Relaxed structures from a DFT study of a C dangling bond (backed by three Si, a C adatom over a second-layer C) near the interface of SiO2 on the polar faces of 4H-SiC (model 2)

They can include metastable forms and reference structures, such as a clean host or a free molecule. Learned potentials proposed many of the starting structures, and made any amorphous part.

A periodic cell (C182H16O124Si238), relaxed in HSE06:
560
Lattice="10.6704 11.089 0 -11.524 11.089 0 -0.5752 0.4311 25.8088" pbc="T T T"
C -2.28 4.261 0.745
C 2.791 5.805 0.734
C -4.025 10.176 0.675
C 7.072 10.176 0.675
C -6.978 10.984 0.693
C 4.119 10.984 0.693
C -9.938 11.713 0.692
C 1.159 11.713 0.692
C -1.844 12.409 0.671
C 9.253 12.409 0.671
C -7.838 13.961 0.716
C 3.259 13.961 0.716
C -2.707 15.35 0.745
C -5.706 16.162 0.708
C 5.391 16.162 0.708
C 2.364 16.894 0.734
C 0.7 3.565 0.82
C -0.187 6.511 0.787
C -3.141 7.255 0.784
C -6.136 7.998 0.77
C 4.961 7.998 0.77
C 1.959 8.74 0.788
C -0.998 9.476 0.789
C -4.841 13.156 0.782
C 6.257 13.156 0.782
C 0.274 14.654 0.82
C -0.614 17.599 0.787
C -3.568 18.344 0.784
C 1.532 19.829 0.788
C -1.425 20.565 0.789
Si -7.418 9.232 1.324
Si 3.68 9.232 1.324
Si -2.292 10.698 1.307
Si 8.805 10.698 1.307
Si -8.258 12.227 1.348
Si 2.839 12.227 1.348
Si -6.124 14.406 1.332
Si 4.973 14.406 1.332
Si 0.281 1.827 1.356
Si 2.401 4.077 1.392
Si -0.592 4.782 1.414
Si -3.552 5.526 1.355
Si 4.51 6.291 1.357
Si 1.524 7.027 1.394
Si -1.446 7.758 1.389
Si -4.435 8.465 1.378
Si 6.662 8.465 1.378
Si -10.391 9.993 1.353
Si 0.706 9.993 1.353
Si -5.272 11.442 1.36
Si 5.825 11.442 1.36
Si -0.145 12.916 1.356
Si -3.131 13.633 1.356
Si 7.966 13.633 1.356
Si 1.974 15.166 1.392
Si -1.019 15.871 1.414
Si -3.979 16.615 1.355
Si 4.083 17.38 1.357
Si 1.097 18.116 1.394
Si -1.872 18.847 1.389
C 0.271 1.832 3.247
C -3.571 5.526 3.248
C 4.527 6.275 3.248
C -7.415 9.25 3.229
C 3.682 9.251 3.229
C 0.697 9.99 3.246
C -2.309 10.708 3.216
C 8.788 10.708 3.216
C -5.278 11.442 3.246
C 5.819 11.442 3.246
C -8.26 12.203 3.24
C 2.837 12.203 3.24
C -0.156 12.921 3.247
C -3.136 13.654 3.247
C 7.962 13.654 3.247
C -6.127 14.419 3.23
C 4.97 14.419 3.23
C -3.998 16.615 3.248
C 4.1 17.364 3.248
C 0.27 21.079 3.246
C 2.404 4.064 3.271
C -0.588 4.793 3.287
C 1.543 7.02 3.273
C -1.44 7.755 3.272
C -4.428 8.488 3.263
C 6.669 8.488 3.263
C 1.977 15.153 3.271
C -1.015 15.882 3.287
C 1.117 18.109 3.273
C -1.867 18.844 3.272
Si 0.696 3.559 3.891
Si -2.297 4.291 3.883
Si 2.826 5.787 3.888
Si -0.16 6.525 3.894
Si -3.146 7.255 3.878
Si -6.142 8.005 3.864
Si 4.955 8.005 3.864
Si 1.974 8.756 3.869
Si -1.013 9.487 3.862
Si -4.001 10.213 3.87
Si 7.096 10.213 3.87
Si -6.987 10.964 3.868
Si 4.11 10.964 3.868
Si -9.969 11.702 3.878
Si 1.128 11.702 3.878
Si -1.864 12.425 3.866
Si 9.233 12.425 3.866
Si -4.85 13.175 3.861
Si 6.247 13.175 3.861
Si -7.832 13.925 3.877
Si 3.265 13.925 3.877
Si 0.269 14.648 3.891
Si -2.724 15.38 3.883
Si -5.709 16.135 3.87
Si 5.388 16.135 3.87
Si 2.399 16.876 3.888
Si -0.587 17.614 3.894
Si -3.573 18.344 3.878
Si 1.547 19.845 3.869
Si -1.44 20.576 3.862
C -6.144 8 5.747
C 4.953 8 5.747
C -1.008 9.487 5.748
C -3.998 10.224 5.75
C 7.099 10.224 5.75
C -4.857 13.182 5.748
C 6.24 13.182 5.748
C -1.435 20.576 5.748
C 0.697 3.562 5.776
C -2.296 4.294 5.764
C 2.826 5.78 5.767
C -0.153 6.522 5.771
C -3.144 7.253 5.758
C 1.973 8.75 5.753
C -6.991 10.966 5.753
C 4.106 10.966 5.753
C -9.972 11.704 5.765
C 1.126 11.704 5.765
C -1.859 12.434 5.751
C 9.238 12.434 5.751
C -7.837 13.919 5.767
C 3.26 13.919 5.767
C 0.27 14.651 5.776
C -2.723 15.383 5.764
C -5.711 16.129 5.755
C 5.386 16.129 5.755
C 2.399 16.869 5.767
C -0.58 17.611 5.771
C -3.571 18.342 5.758
C 1.546 19.839 5.753
Si 1.98 2.335 6.405
Si -1.011 3.068 6.4
Si 4.109 4.555 6.402
Si 1.124 5.289 6.408
Si -1.857 6.016 6.383
Si -4.859 6.764 6.373
Si 6.239 6.764 6.373
Si 3.241 7.507 6.377
Si 0.267 8.251 6.39
Si -2.713 8.987 6.367
Si 8.384 8.987 6.367
Si -5.713 9.728 6.367
Si 5.384 9.728 6.367
Si -8.695 10.47 6.394
Si 2.402 10.47 6.394
Si -0.584 11.207 6.393
Si 10.514 11.207 6.393
Si -3.57 11.957 6.371
Si 7.528 11.957 6.371
Si -6.557 12.687 6.394
Si 4.54 12.687 6.394
Si 1.553 13.424 6.405
Si -1.438 14.157 6.4
Si -4.431 14.902 6.397
Si 6.667 14.902 6.397
Si 3.682 15.644 6.402
Si 0.697 16.378 6.408
Si -2.283 17.105 6.383
Si 2.814 18.596 6.377
Si -0.16 19.34 6.39
C -2.713 8.987 8.246
C -5.714 9.725 8.248
C 5.383 9.725 8.248
C -3.14 20.076 8.246
C -1.008 3.071 8.297
C -4.004 3.819 8.296
C 1.126 5.288 8.305
C -1.843 6.007 8.261
C -4.857 6.761 8.256
C 3.228 7.501 8.254
C 0.266 8.248 8.284
C -8.698 10.47 8.288
C 2.399 10.47 8.288
C -11.684 11.206 8.29
C -0.587 11.206 8.29
C -3.567 11.973 8.251
C 7.531 11.973 8.251
C -6.556 12.688 8.292
C 4.541 12.688 8.292
C -9.545 13.425 8.301
C 1.552 13.425 8.301
C -1.435 14.16 8.297
C -4.43 14.908 8.296
C -7.418 15.645 8.299
C 3.679 15.645 8.299
C 0.699 16.377 8.305
C -2.27 17.096 8.261
C -5.284 17.85 8.256
C 2.801 18.59 8.254
C -0.161 19.337 8.284
Si -3.123 7.24 8.83
Si -6.166 7.985 8.837
Si 4.931 7.985 8.837
Si -3.994 10.245 8.821
Si 7.104 10.245 8.821
Si -3.55 18.329 8.83
Si -1.439 1.352 8.918
Si 0.697 3.565 8.932
Si -2.291 4.299 8.921
Si -5.287 5.049 8.923
Si 2.827 5.789 8.932
Si -0.153 6.523 8.921
Si -9.125 8.741 8.906
Si 1.972 8.741 8.906
Si -1.016 9.476 8.902
Si -6.983 10.956 8.898
Si 4.114 10.956 8.898
Si -9.98 11.701 8.92
Si 1.117 11.701 8.92
Si -1.866 12.441 8.918
Si -4.847 13.184 8.919
Si 6.25 13.184 8.919
Si -7.837 13.92 8.925
Si 3.26 13.92 8.925
Si 0.27 14.654 8.932
Si -2.718 15.388 8.921
Si -5.714 16.138 8.923
Si 2.4 16.878 8.932
Si -0.579 17.612 8.921
Si -1.443 20.565 8.902
C -3.115 7.231 10.673
C -6.177 7.973 10.687
C 4.92 7.973 10.687
C -3.989 10.252 10.663
C 7.108 10.252 10.663
C -3.542 18.32 10.673
C -1.441 1.348 10.816
C 0.695 3.571 10.825
C -2.297 4.303 10.817
C -5.291 5.046 10.826
C 2.825 5.795 10.839
C -0.151 6.529 10.821
C -9.117 8.746 10.794
C 1.98 8.746 10.794
C -1.016 9.472 10.794
C -6.977 10.953 10.784
C 4.12 10.953 10.784
C -9.985 11.703 10.812
C 1.112 11.703 10.812
C -1.868 12.437 10.816
C -4.842 13.18 10.82
C 6.255 13.18 10.82
C -7.837 13.921 10.816
C 3.26 13.921 10.816
C 0.268 14.66 10.825
C -2.724 15.392 10.817
C -5.718 16.135 10.826
C 2.398 16.884 10.839
C -0.578 17.618 10.821
C -1.442 20.561 10.794
Si -4.429 8.488 11.095
Si 6.668 8.488 11.095
Si -0.593 4.804 11.449
Si -3.578 5.562 11.412
Si -1.462 7.745 11.417
Si -7.392 9.215 11.4
Si 3.705 9.215 11.4
Si -10.399 9.967 11.428
Si 0.698 9.967 11.428
Si -2.314 10.697 11.398
Si 8.783 10.697 11.398
Si -5.255 11.433 11.397
Si 5.843 11.433 11.397
Si -8.265 12.185 11.415
Si 2.833 12.185 11.415
Si -1.02 15.893 11.449
Si -4.005 16.651 11.412
Si -1.889 18.834 11.417
Si 0.258 1.853 11.464
Si -2.709 2.579 11.478
Si 2.403 4.065 11.465
Si -6.564 6.29 11.467
Si 4.534 6.29 11.467
Si 1.553 7.044 11.474
Si -0.169 12.942 11.464
Si -3.136 13.668 11.478
Si -6.128 14.4 11.467
Si 4.969 14.4 11.467
Si 1.976 15.154 11.465
Si 1.127 18.133 11.474
C -4.434 8.478 12.818
C 6.664 8.478 12.818
C -0.606 4.819 13.337
C -3.595 5.597 13.307
C -1.496 7.745 13.348
C -7.343 9.208 13.302
C 3.754 9.208 13.302
C -10.397 9.965 13.322
C 0.7 9.965 13.322
C -2.336 10.662 13.293
C 8.761 10.662 13.293
C -5.226 11.401 13.303
C 5.872 11.401 13.303
C -8.255 12.17 13.295
C 2.842 12.17 13.295
C -1.033 15.908 13.337
C -4.022 16.686 13.307
C -1.923 18.834 13.348
C 0.242 1.863 13.386
C -2.697 2.582 13.417
C 2.407 4.069 13.364
C -6.554 6.302 13.449
C 4.543 6.302 13.449
C 1.551 7.085 13.393
C -0.185 12.952 13.386
C -3.124 13.671 13.417
C -6.122 14.377 13.389
C 4.976 14.377 13.389
C 1.981 15.158 13.364
C 1.124 18.174 13.393
Si -3.325 7.429 13.833
Si -4.055 9.971 13.815
Si 7.042 9.971 13.815
Si -6.935 10.942 13.835
Si 4.162 10.942 13.835
Si -3.751 18.518 13.833
Si -5.895 8.067 13.855
Si 5.202 8.067 13.855
Si -1.027 9.458 13.87
Si -9.981 11.702 13.907
Si 1.116 11.702 13.907
Si -7.853 13.881 13.949
Si 3.244 13.881 13.949
Si -1.454 20.547 13.87
Si 0.676 3.61 13.988
Si -2.323 4.372 13.958
Si -5.261 5.042 13.952
Si 2.796 5.813 14.028
Si -0.183 6.549 13.951
Si -9.048 8.83 14.006
Si 2.049 8.83 14.006
Si -1.878 12.35 13.996
Si 9.219 12.35 13.996
Si -4.823 13.11 13.978
Si 6.274 13.11 13.978
Si 0.25 14.699 13.988
Si -2.75 15.461 13.958
Si -5.687 16.131 13.952
Si 2.369 16.902 14.028
Si -0.61 17.638 13.951
C -4.418 8.503 15.128
C 6.679 8.503 15.128
H -10.008 11.699 15.373
H 1.089 11.699 15.373
O -1.124 9.438 15.502
O -6.836 10.878 15.463
O 4.262 10.878 15.463
O -1.551 20.527 15.502
O 0.681 3.879 15.63
O -2.486 4.534 15.596
O -5.086 5.049 15.586
O -0.058 6.42 15.587
O -8.858 9.217 15.641
O 2.24 9.217 15.641
O -1.804 12 15.624
O 9.293 12 15.624
O -4.755 12.969 15.606
O 6.342 12.969 15.606
O -7.935 13.749 15.573
O 3.162 13.749 15.573
O 0.255 14.968 15.63
O -2.913 15.623 15.596
O -5.513 16.138 15.586
O -0.485 17.509 15.587
O 2.495 5.76 15.668
O 2.068 16.849 15.668
H -4.402 8.516 16.212
H 6.695 8.516 16.212
Si 1.002 5.37 16.25
Si 0.576 16.459 16.25
Si -3.782 4.831 16.53
Si -7.909 10.253 16.495
Si 3.188 10.253 16.495
Si -1.504 10.637 16.491
Si 9.593 10.637 16.491
Si -4.209 15.92 16.53
Si -7.95 13.103 17.044
Si 3.148 13.103 17.044
O -8.591 11.595 17.14
O 2.506 11.595 17.14
Si -4.931 13.209 17.192
Si 6.166 13.209 17.192
O -2.769 10.225 17.438
O 8.328 10.225 17.438
O -3.573 6.078 17.512
O -0.254 10.814 17.49
O -4.49 14.71 17.535
O 6.607 14.71 17.535
O -4 17.167 17.512
O -0.681 21.903 17.49
O -7.049 9.525 17.642
O 4.048 9.525 17.642
O -6.455 12.979 17.617
O 4.642 12.979 17.617
O 0.83 5.479 17.848
O 0.403 16.568 17.848
O -8.74 14.148 17.994
O 2.357 14.148 17.994
O -4.009 12.327 18.143
O 7.088 12.327 18.143
O -5.293 7.717 18.475
O 5.804 7.717 18.475
Si -3.172 11.115 18.742
Si 7.925 11.115 18.742
Si -6.593 8.582 18.849
Si 4.504 8.582 18.849
O 0.756 1.816 18.89
Si -4.184 6.63 18.894
O 0.329 12.905 18.89
Si -4.611 17.719 18.894
Si -11.359 11.452 18.965
Si -0.261 11.452 18.965
O -7.8 7.56 19.087
O 3.298 7.56 19.087
Si -9.58 13.855 19.343
Si 1.518 13.855 19.343
Si 0.562 5.404 19.446
Si 0.135 16.493 19.446
O -1.798 11.558 19.462
O 9.3 11.558 19.462
O -2.982 7.426 19.589
O -3.409 18.515 19.589
O -4.751 5.489 19.925
O -0.967 5.752 19.874
O -0.502 8.338 19.939
O -4.038 10.412 19.895
O 7.059 10.412 19.895
O -5.178 16.578 19.925
O -1.394 16.841 19.874
O -0.928 19.426 19.939
O 1.12 3.995 19.959
O -10.443 10.629 20.016
O 0.654 10.629 20.016
O 0.693 15.084 19.959
O -6.327 9.362 20.245
O 4.77 9.362 20.245
O 3.794 5.259 20.313
O 1.425 6.44 20.328
Si -1.584 7.192 20.32
O 3.368 16.348 20.313
O 0.998 17.529 20.328
Si -2.011 18.281 20.32
Si 3.001 6.658 20.376
O -6.203 11.912 20.391
O 4.894 11.912 20.391
O -8.587 13.205 20.428
O 2.51 13.205 20.428
Si 2.574 17.747 20.376
Si -5.392 10.575 20.757
Si 5.705 10.575 20.757
Si 0.18 9.417 20.943
Si -6.291 15.937 20.923
Si 4.806 15.937 20.923
Si -0.246 20.506 20.943
Si -7.167 12.957 21.14
Si 3.93 12.957 21.14
O -6.301 14.332 21.111
O 4.796 14.332 21.111
O -7.614 7.405 21.719
O 3.484 7.405 21.719
O 1.382 8.855 21.84
O 0.955 19.944 21.84
O -1.915 7.42 21.896
O -2.342 18.509 21.896
O -0.979 9.874 21.982
O -1.405 20.963 21.982
O -5.057 10.613 22.346
O 6.04 10.613 22.346
O -5.718 5.438 22.431
O -6.145 16.527 22.431
O -7.535 12.303 22.581
O 3.562 12.303 22.581
Si -8.407 8.424 22.668
Si 2.69 8.424 22.668
Si -1.761 8.746 22.821
Si -2.188 19.835 22.821
O -7.57 9.731 23.099
O 3.527 9.731 23.099
O -3.108 9.371 23.409
O 7.989 9.371 23.409
Si -4.095 10.629 23.645
Si 7.003 10.629 23.645
Si -8.007 11.189 23.642
Si 3.09 11.189 23.642
O -3.365 12.068 23.782
O 7.732 12.068 23.782
O -9.619 11.074 23.883
O 1.478 11.074 23.883
Si -6.023 15.803 23.864
Si 5.074 15.803 23.864
O -4.085 4.202 23.981
O -4.511 15.291 23.981
O -0.417 1.16 24.103
O 2.699 4.943 24.084
O 2.437 7.635 24.051
O -0.883 8.297 24.103
O -0.844 12.249 24.103
O -6.946 14.473 24.061
O 4.151 14.473 24.061
O 2.272 16.032 24.084
O 2.01 18.724 24.051
O -1.31 19.386 24.103
O -1.75 3.368 24.22
O -2.136 6.005 24.233
O -9.626 13.591 24.151
O 1.471 13.591 24.151
O -2.177 14.457 24.22
O -2.563 17.094 24.233
O 0.447 6.027 24.256
O 0.02 17.116 24.256
Si -1.815 1.799 24.613
Si -10.432 12.259 24.644
Si 0.666 12.259 24.644
Si -2.242 12.888 24.613
Si -2.713 4.579 24.713
Si 1.988 6.233 24.708
Si -8.454 14.567 24.68
Si 2.643 14.567 24.68
Si -3.14 15.668 24.713
Si 1.561 17.322 24.708
Si -0.846 6.827 24.769
Si -1.273 17.916 24.769
O -5.876 5.77 25.079
O -4.84 10.378 25.061
O 6.257 10.378 25.061
O -7.38 11.623 25.073
O 3.717 11.623 25.073
O -6.303 16.859 25.079
H 0.121 4.019 25.535
H -3.734 7.711 25.498
H -6.679 8.417 25.485
H 4.419 8.417 25.485
H 1.351 9.157 25.504
H -1.544 9.857 25.507
H -5.421 13.538 25.498
H 5.676 13.538 25.498
H -0.305 15.108 25.535
H -4.161 18.8 25.498
H 0.924 20.246 25.504
H -1.971 20.946 25.507
